Relaxed structures from a DFT study of Hf on Ga's site in GaN (P63mc)

They can include metastable forms and reference structures, such as a clean host or a free molecule. Learned potentials proposed many of the starting structures, and made any amorphous part.

A periodic cell (Ga77HfN78, charge +1), relaxed in HSE06:
156
Lattice="11.1469 -2.7582 5.178 -1.5924 -8.2745 10.356 6.3697 -5.5163 -10.356" pbc="T T T"
N 7.961 -6.438 -8.407
Ga 6.367 -7.358 -7.767
N 6.367 -7.351 -5.818
N 9.546 -7.357 -5.817
N 12.711 -7.361 -5.821
N 4.774 -4.599 -5.807
Ga 6.377 -9.189 -5.189
Ga 4.775 -6.44 -5.175
Ga 7.959 -6.439 -5.174
Ga 11.128 -6.435 -5.178
N 6.381 -9.185 -3.234
N 9.556 -9.193 -3.227
N 12.738 -9.194 -3.228
N 15.92 -9.196 -3.229
N 4.777 -6.437 -3.225
N 7.964 -6.433 -3.226
N 11.144 -6.435 -3.228
N 3.185 -3.683 -3.226
N 6.369 -3.679 -3.228
Ga 4.778 -10.07 -2.639
Ga 7.968 -10.111 -2.596
Ga 11.147 -10.114 -2.592
Ga 14.323 -10.119 -2.589
Ga 9.554 -7.355 -2.59
Ga 12.729 -7.358 -2.588
Ga 15.892 -7.373 -2.562
Ga 6.374 -7.344 -2.594
Ga 4.779 -4.598 -2.592
Ga 7.963 -4.594 -2.592
N 6.456 -12.921 -0.666
N 4.776 -10.016 -0.665
N 7.962 -10.115 -0.638
N 11.148 -10.113 -0.639
N 14.331 -10.11 -0.639
N 9.556 -7.355 -0.638
N 12.739 -7.354 -0.638
N 3.175 -7.329 -0.64
N 6.379 -7.333 -0.641
N 4.783 -4.599 -0.64
N 7.965 -4.592 -0.64
N 11.149 -4.6 -0.64
N 3.202 -1.858 -0.642
Hf 4.777 -11.953 -0.049
Ga 8.026 -11.949 0.003
Ga 11.163 -11.949 -0.001
Ga 14.33 -11.947 -0.01
Ga 9.563 -9.19 -0.001
Ga 12.738 -9.192 -0.002
Ga 6.405 -9.143 0.003
Ga 4.779 -6.429 -0.001
Ga 7.972 -6.424 -0.002
Ga 11.147 -6.437 -0.002
Ga 14.327 -6.437 0.004
Ga 3.192 -3.692 -0.002
Ga 6.372 -3.678 -0.004
Ga 9.557 -3.683 -0.011
Ga 1.62 -0.975 0.002
N 9.548 -14.709 1.949
N 14.321 -11.942 1.945
N 3.183 -9.193 1.95
N 12.734 -9.191 1.95
N 7.961 -6.44 1.95
N 3.184 -3.681 1.95
N 6.368 -3.68 1.95
N 9.551 -3.691 1.944
N 4.776 -11.953 1.992
N 7.964 -11.953 1.951
N 11.147 -11.95 1.952
N 6.37 -9.195 1.95
N 9.553 -9.195 1.95
N 1.588 -6.435 1.954
N 4.777 -6.439 1.95
N 11.145 -6.437 1.952
Ga 6.4 -12.889 2.617
Ga 9.561 -12.874 2.591
Ga 12.735 -12.868 2.584
Ga 4.777 -10.079 2.617
Ga 7.966 -10.111 2.593
Ga 11.146 -10.111 2.588
Ga 14.325 -10.101 2.584
Ga 6.37 -7.35 2.591
Ga 9.554 -7.357 2.588
Ga 12.737 -7.354 2.588
Ga 3.182 -7.347 2.589
Ga 1.592 -4.596 2.586
Ga 4.776 -4.599 2.587
Ga 7.954 -4.606 2.583
Ga 11.146 -4.603 2.583
Ga 3.187 -1.847 2.589
Ga 6.357 -1.843 2.582
N 14.244 -15.678 4.512
N 9.553 -12.871 4.542
N 12.739 -12.871 4.542
N 1.596 -10.116 4.539
N 7.961 -10.114 4.542
N 11.145 -10.112 4.542
N 3.186 -7.358 4.539
N 6.365 -7.363 4.541
N 9.553 -7.357 4.541
N 12.736 -7.348 4.541
N 1.594 -4.596 4.537
N 4.772 -4.601 4.538
N 7.943 -4.618 4.537
N 11.145 -4.593 4.541
N 6.373 -12.872 4.551
N 4.777 -10.112 4.551
Ga 12.674 -14.708 5.18
Ga 4.776 -11.954 5.179
Ga 7.965 -11.948 5.186
Ga 11.139 -11.946 5.179
Ga 14.297 -11.899 5.181
Ga 3.181 -9.192 5.181
Ga 6.372 -9.196 5.186
Ga 9.553 -9.194 5.181
Ga 12.727 -9.181 5.18
Ga 7.955 -6.452 5.18
Ga 1.599 -6.432 5.167
Ga 4.777 -6.438 5.175
Ga 11.142 -6.442 5.178
Ga 3.184 -3.679 5.176
Ga 6.358 -3.684 5.176
Ga 9.523 -3.732 5.18
N 12.735 -14.711 7.127
N 11.147 -11.951 7.132
N 7.964 -11.949 7.135
N 3.185 -9.195 7.131
N 6.372 -9.196 7.136
N 9.554 -9.194 7.135
N 1.607 -6.432 7.122
N 4.782 -6.435 7.127
N 7.964 -6.439 7.132
N 11.144 -6.435 7.131
Ga 0.038 -7.377 7.716
Ga 9.554 -12.873 7.765
Ga 12.735 -12.87 7.768
Ga 1.6 -10.123 7.762
Ga 4.779 -10.116 7.764
Ga 7.965 -10.112 7.773
Ga 11.144 -10.112 7.771
Ga 3.198 -7.357 7.761
Ga 6.371 -7.356 7.764
Ga 9.555 -7.358 7.771
N 4.78 -10.116 9.716
N 7.967 -10.111 9.732
N 11.146 -10.113 9.731
N 3.212 -7.36 9.714
N 6.376 -7.355 9.716
N 9.558 -7.356 9.731
Ga 11.148 -11.961 10.345
Ga 6.366 -9.191 10.345
Ga 3.193 -9.199 10.353
Ga 9.557 -9.193 10.364
N 11.15 -11.967 12.3
N 6.355 -9.189 12.3
N 9.555 -9.194 12.357
Ga 7.924 -10.134 12.894

A periodic cell (Ga77HfN78, charge +1), relaxed in DD-r2SCAN (18.4% exact exchange):
156
Lattice="11.0986 -2.7462 5.1569 -1.5855 -8.2385 10.3138 6.342 -5.4924 -10.3138" pbc="T T T"
N 7.926 -6.409 -8.372
Ga 6.339 -7.326 -7.734
N 6.339 -7.318 -5.794
N 9.503 -7.325 -5.793
N 12.654 -7.329 -5.797
N 4.753 -4.579 -5.782
Ga 6.35 -9.149 -5.167
Ga 4.754 -6.412 -5.152
Ga 7.924 -6.411 -5.152
Ga 11.079 -6.407 -5.156
N 9.514 -9.152 -3.213
N 12.683 -9.153 -3.215
N 15.851 -9.155 -3.216
N 6.353 -9.144 -3.221
N 4.756 -6.409 -3.211
N 7.93 -6.404 -3.213
N 11.095 -6.407 -3.214
N 3.17 -3.667 -3.212
N 6.341 -3.663 -3.214
Ga 7.933 -10.066 -2.584
Ga 11.098 -10.07 -2.58
Ga 14.261 -10.074 -2.578
Ga 4.757 -10.024 -2.628
Ga 6.346 -7.312 -2.582
Ga 9.512 -7.322 -2.578
Ga 12.673 -7.325 -2.576
Ga 15.823 -7.34 -2.55
Ga 4.758 -4.577 -2.58
Ga 7.928 -4.574 -2.58
N 6.431 -12.866 -0.664
N 4.755 -9.967 -0.664
N 7.927 -10.07 -0.635
N 11.1 -10.069 -0.636
N 14.268 -10.066 -0.636
N 3.16 -7.296 -0.637
N 6.352 -7.3 -0.638
N 9.514 -7.322 -0.635
N 12.683 -7.322 -0.635
N 4.762 -4.578 -0.637
N 7.93 -4.571 -0.637
N 11.1 -4.58 -0.637
N 3.189 -1.85 -0.639
Hf 4.756 -11.9 -0.051
Ga 7.991 -11.897 0.004
Ga 11.115 -11.896 0
Ga 14.267 -11.895 -0.009
Ga 12.682 -9.151 -0.001
Ga 6.377 -9.102 0.004
Ga 9.521 -9.149 0
Ga 4.758 -6.4 0
Ga 7.938 -6.395 -0.001
Ga 11.099 -6.409 -0.001
Ga 14.264 -6.408 0.005
Ga 3.178 -3.676 -0.001
Ga 6.344 -3.662 -0.003
Ga 9.515 -3.666 -0.01
Ga 1.614 -0.971 0.003
N 9.506 -14.645 1.941
N 7.929 -11.9 1.943
N 11.097 -11.898 1.945
N 14.258 -11.889 1.937
N 3.169 -9.152 1.942
N 6.342 -9.154 1.943
N 9.51 -9.155 1.943
N 12.678 -9.15 1.942
N 1.581 -6.407 1.947
N 4.756 -6.41 1.943
N 7.926 -6.412 1.942
N 11.096 -6.409 1.944
N 3.17 -3.664 1.942
N 6.339 -3.663 1.943
N 9.509 -3.675 1.937
N 4.755 -11.901 1.985
Ga 6.371 -12.832 2.608
Ga 9.519 -12.817 2.582
Ga 12.679 -12.812 2.574
Ga 7.931 -10.067 2.584
Ga 11.097 -10.066 2.579
Ga 14.263 -10.056 2.575
Ga 4.755 -10.035 2.608
Ga 3.168 -7.315 2.58
Ga 6.342 -7.318 2.582
Ga 9.512 -7.324 2.579
Ga 12.681 -7.322 2.578
Ga 1.584 -4.575 2.576
Ga 4.754 -4.579 2.577
Ga 7.918 -4.586 2.574
Ga 11.097 -4.583 2.573
Ga 3.173 -1.838 2.58
Ga 6.329 -1.834 2.572
N 14.179 -15.611 4.492
N 6.345 -12.815 4.533
N 9.511 -12.815 4.524
N 12.684 -12.815 4.524
N 1.589 -10.072 4.521
N 4.755 -10.068 4.534
N 7.926 -10.069 4.525
N 11.096 -10.067 4.524
N 3.172 -7.325 4.521
N 6.337 -7.331 4.523
N 9.511 -7.325 4.523
N 12.68 -7.315 4.523
N 1.587 -4.575 4.519
N 4.751 -4.581 4.52
N 7.907 -4.598 4.519
N 11.096 -4.572 4.523
Ga 1.592 -6.404 5.147
Ga 12.617 -14.643 5.159
Ga 4.755 -11.901 5.16
Ga 7.93 -11.895 5.166
Ga 11.09 -11.893 5.159
Ga 14.235 -11.846 5.16
Ga 3.167 -9.152 5.161
Ga 6.344 -9.156 5.166
Ga 9.511 -9.154 5.161
Ga 12.671 -9.14 5.16
Ga 4.756 -6.41 5.155
Ga 7.92 -6.424 5.16
Ga 11.094 -6.413 5.158
Ga 3.17 -3.663 5.156
Ga 6.329 -3.668 5.156
Ga 9.481 -3.716 5.159
N 12.679 -14.647 7.099
N 7.929 -11.896 7.107
N 11.098 -11.898 7.103
N 3.171 -9.155 7.103
N 6.344 -9.156 7.108
N 9.513 -9.153 7.107
N 1.6 -6.403 7.093
N 4.761 -6.407 7.098
N 7.929 -6.41 7.104
N 11.095 -6.407 7.103
Ga 9.512 -12.816 7.734
Ga 12.68 -12.814 7.737
Ga 1.593 -10.079 7.731
Ga 4.758 -10.072 7.734
Ga 7.93 -10.067 7.743
Ga 11.096 -10.068 7.741
Ga 0.039 -7.345 7.685
Ga 3.184 -7.325 7.73
Ga 6.343 -7.324 7.734
Ga 9.513 -7.325 7.741
N 4.759 -10.072 9.677
N 7.933 -10.066 9.694
N 11.098 -10.069 9.693
N 3.199 -7.328 9.675
N 6.348 -7.322 9.677
N 9.516 -7.324 9.692
Ga 11.099 -11.908 10.304
Ga 3.179 -9.159 10.312
Ga 6.337 -9.151 10.303
Ga 9.515 -9.152 10.324
N 11.101 -11.915 12.25
N 9.513 -9.153 12.309
N 6.326 -9.149 12.25
Ga 7.888 -10.09 12.842

A periodic cell (Ga77HfN78, charge +1), relaxed in r2SCAN:
156
Lattice="11.1433 -2.7573 5.1844 -1.5919 -8.2718 10.3687 6.3676 -5.5145 -10.3687" pbc="T T T"
N 7.958 -6.435 -8.417
Ga 6.365 -7.355 -7.774
N 9.542 -7.354 -5.825
N 12.707 -7.358 -5.828
N 6.365 -7.348 -5.825
N 4.772 -4.597 -5.814
Ga 6.375 -9.186 -5.193
Ga 4.773 -6.438 -5.179
Ga 7.956 -6.437 -5.179
Ga 11.124 -6.433 -5.182
N 6.378 -9.181 -3.239
N 9.553 -9.189 -3.231
N 12.734 -9.19 -3.233
N 15.915 -9.192 -3.233
N 4.775 -6.435 -3.229
N 7.961 -6.43 -3.23
N 11.14 -6.433 -3.232
N 3.183 -3.681 -3.23
N 6.367 -3.677 -3.232
Ga 4.776 -10.066 -2.64
Ga 7.965 -10.107 -2.597
Ga 11.143 -10.11 -2.593
Ga 14.318 -10.115 -2.59
Ga 9.55 -7.352 -2.591
Ga 12.724 -7.355 -2.589
Ga 15.887 -7.37 -2.563
Ga 6.371 -7.342 -2.595
Ga 4.777 -4.596 -2.593
Ga 7.96 -4.592 -2.593
N 6.453 -12.916 -0.668
N 4.775 -10.012 -0.667
N 7.959 -10.111 -0.639
N 11.144 -10.109 -0.64
N 14.326 -10.107 -0.64
N 9.552 -7.352 -0.639
N 12.735 -7.352 -0.639
N 3.174 -7.326 -0.641
N 6.377 -7.33 -0.642
N 4.781 -4.597 -0.641
N 7.962 -4.59 -0.642
N 11.144 -4.598 -0.641
N 3.201 -1.856 -0.643
Hf 4.775 -11.949 -0.046
Ga 8.021 -11.945 0.004
Ga 11.159 -11.945 0.001
Ga 14.325 -11.943 -0.008
Ga 9.559 -9.186 0.001
Ga 12.734 -9.188 0
Ga 6.402 -9.141 0.005
Ga 4.777 -6.426 0.001
Ga 7.969 -6.421 0
Ga 11.143 -6.435 0
Ga 14.322 -6.434 0.005
Ga 3.191 -3.69 0
Ga 6.37 -3.676 -0.002
Ga 9.553 -3.681 -0.009
Ga 1.619 -0.974 0.004
N 14.316 -11.938 1.947
N 9.547 -3.69 1.946
N 9.545 -14.704 1.951
N 4.774 -11.949 1.995
N 7.961 -11.948 1.953
N 11.142 -11.946 1.954
N 3.182 -9.189 1.952
N 6.367 -9.191 1.952
N 9.549 -9.192 1.952
N 12.73 -9.187 1.952
N 1.587 -6.433 1.956
N 4.775 -6.436 1.952
N 7.958 -6.438 1.952
N 11.141 -6.435 1.954
N 3.183 -3.679 1.952
N 6.365 -3.678 1.952
Ga 6.397 -12.884 2.622
Ga 9.558 -12.869 2.596
Ga 12.731 -12.864 2.589
Ga 4.775 -10.076 2.622
Ga 7.963 -10.107 2.598
Ga 11.142 -10.107 2.593
Ga 14.321 -10.097 2.589
Ga 9.55 -7.354 2.593
Ga 12.732 -7.351 2.593
Ga 3.181 -7.344 2.594
Ga 6.368 -7.347 2.596
Ga 1.591 -4.594 2.591
Ga 4.774 -4.597 2.592
Ga 7.951 -4.603 2.588
Ga 11.142 -4.601 2.588
Ga 3.186 -1.845 2.595
Ga 6.355 -1.842 2.587
N 14.239 -15.672 4.516
N 9.549 -12.866 4.547
N 12.734 -12.866 4.547
N 1.595 -10.113 4.544
N 7.958 -10.11 4.548
N 11.141 -10.108 4.547
N 3.185 -7.355 4.544
N 6.363 -7.36 4.546
N 9.549 -7.354 4.546
N 12.731 -7.345 4.546
N 1.593 -4.594 4.543
N 4.77 -4.599 4.544
N 7.94 -4.615 4.542
N 11.141 -4.591 4.546
N 6.371 -12.867 4.556
N 4.775 -10.108 4.556
Ga 12.67 -14.702 5.188
Ga 4.774 -11.949 5.188
Ga 7.962 -11.944 5.194
Ga 11.135 -11.941 5.188
Ga 14.292 -11.896 5.189
Ga 3.18 -9.189 5.19
Ga 6.37 -9.192 5.194
Ga 9.549 -9.191 5.189
Ga 12.723 -9.177 5.188
Ga 1.598 -6.43 5.175
Ga 4.775 -6.435 5.184
Ga 7.952 -6.45 5.188
Ga 11.139 -6.439 5.187
Ga 3.183 -3.677 5.184
Ga 6.356 -3.683 5.184
Ga 9.52 -3.729 5.188
N 12.73 -14.706 7.136
N 7.961 -11.945 7.143
N 11.143 -11.947 7.14
N 3.184 -9.192 7.139
N 6.369 -9.193 7.144
N 9.551 -9.19 7.143
N 1.606 -6.429 7.13
N 4.78 -6.433 7.135
N 7.961 -6.436 7.14
N 11.14 -6.433 7.139
Ga 0.037 -7.374 7.728
Ga 9.55 -12.868 7.776
Ga 12.731 -12.865 7.779
Ga 1.599 -10.119 7.773
Ga 4.777 -10.112 7.776
Ga 7.962 -10.108 7.784
Ga 11.14 -10.108 7.783
Ga 3.196 -7.354 7.772
Ga 6.368 -7.353 7.776
Ga 9.551 -7.355 7.782
N 4.778 -10.112 9.727
N 7.964 -10.107 9.743
N 11.143 -10.109 9.742
N 3.21 -7.357 9.726
N 6.373 -7.352 9.727
N 9.554 -7.353 9.742
Ga 11.144 -11.956 10.36
Ga 3.192 -9.196 10.368
Ga 6.363 -9.188 10.359
Ga 9.553 -9.19 10.378
N 11.146 -11.963 12.315
N 6.352 -9.186 12.315
N 9.551 -9.19 12.369
Ga 7.922 -10.13 12.912
